Relaxed surfaces of ZrHfO4 (Cmmm)

Miller indices refer to the conventional cell with roughly a = 6.9 Å, b = 6.9 Å, c = 3.2 Å. A slab's termination, or an adsorbate's site, needn't be the most stable one. Unless it was free, the lattice is the bulk crystal's, which may come from another functional.

A (100) slab (5 Hf, 20 O and 5 Zr atoms), relaxed in r2SCAN:
30
Lattice="3.2385 0 0 0 6.856 0 0 0 31.4009" pbc="T T F"
O 0 0 7.492
Hf 1.619 0 8.608
O 1.619 2.145 8.695
O 1.619 4.711 8.695
Zr 0 3.428 8.979
O 0 0 10.149
O 0 3.428 10.941
Zr 0 0 12.168
O 1.619 1.367 12.251
Hf 1.619 3.428 12.341
O 1.619 5.489 12.251
O 0 3.428 13.597
O 0 0 14.362
Hf 1.619 0 15.7
O 1.619 2.103 15.7
Zr 0 3.428 15.7
O 1.619 4.753 15.7
O 0 0 17.039
O 0 3.428 17.804
O 1.619 1.367 19.15
Hf 1.619 3.428 19.06
O 1.619 5.489 19.15
Zr 0 0 19.233
O 0 3.428 20.46
O 0 0 21.252
Zr 0 3.428 22.422
O 1.619 2.145 22.706
O 1.619 4.711 22.706
Hf 1.619 0 22.792
O 0 0 23.909

A (010) slab (5 Hf, 20 O and 5 Zr atoms), relaxed in r2SCAN:
30
Lattice="3.2385 0 0 0 6.8711 0 0 0 31.3951" pbc="T T F"
O 1.619 0 7.499
Zr 0 0 8.623
O 0 2.167 8.701
O 0 4.704 8.701
Hf 1.619 3.436 8.988
O 1.619 0 10.173
O 1.619 3.436 10.933
Hf 1.619 0 12.178
O 0 1.355 12.261
Zr 0 3.436 12.345
O 0 5.516 12.261
O 1.619 3.436 13.615
O 1.619 0 14.347
Zr 0 0 15.698
O 0 2.123 15.698
Hf 1.619 3.436 15.698
O 0 4.748 15.698
O 1.619 0 17.048
O 1.619 3.436 17.781
Zr 0 3.436 19.05
O 0 1.355 19.134
O 0 5.516 19.134
Hf 1.619 0 19.217
O 1.619 3.436 20.462
O 1.619 0 21.222
Hf 1.619 3.436 22.407
O 0 2.167 22.694
O 0 4.704 22.694
Zr 0 0 22.772
O 1.619 0 23.896

A (110) slab (3 Hf, 12 O and 3 Zr atoms), relaxed in r2SCAN with the first 8 atoms held:
18
Lattice="3.2385 0 0 0 4.8533 0 0 0 29.0217" pbc="T T F"
O 1.619 3.916 11.815
O 0 1.502 12.353
Hf 1.619 2.443 13.292
O 0 3.384 14.231
O 1.619 0.969 14.769
Zr 0 0.021 15.719
O 1.619 3.927 16.668
O 0 1.512 17.206
O 0 1.742 7.478
Hf 1.619 2.318 8.459
O 0 3.531 9.308
O 1.619 1.014 9.943
Zr 0 4.828 10.865
Hf 1.619 2.419 18.145
O 0 3.444 19.058
O 1.619 1.129 19.693
Zr 0 4.77 20.556
O 1.619 4.203 21.556
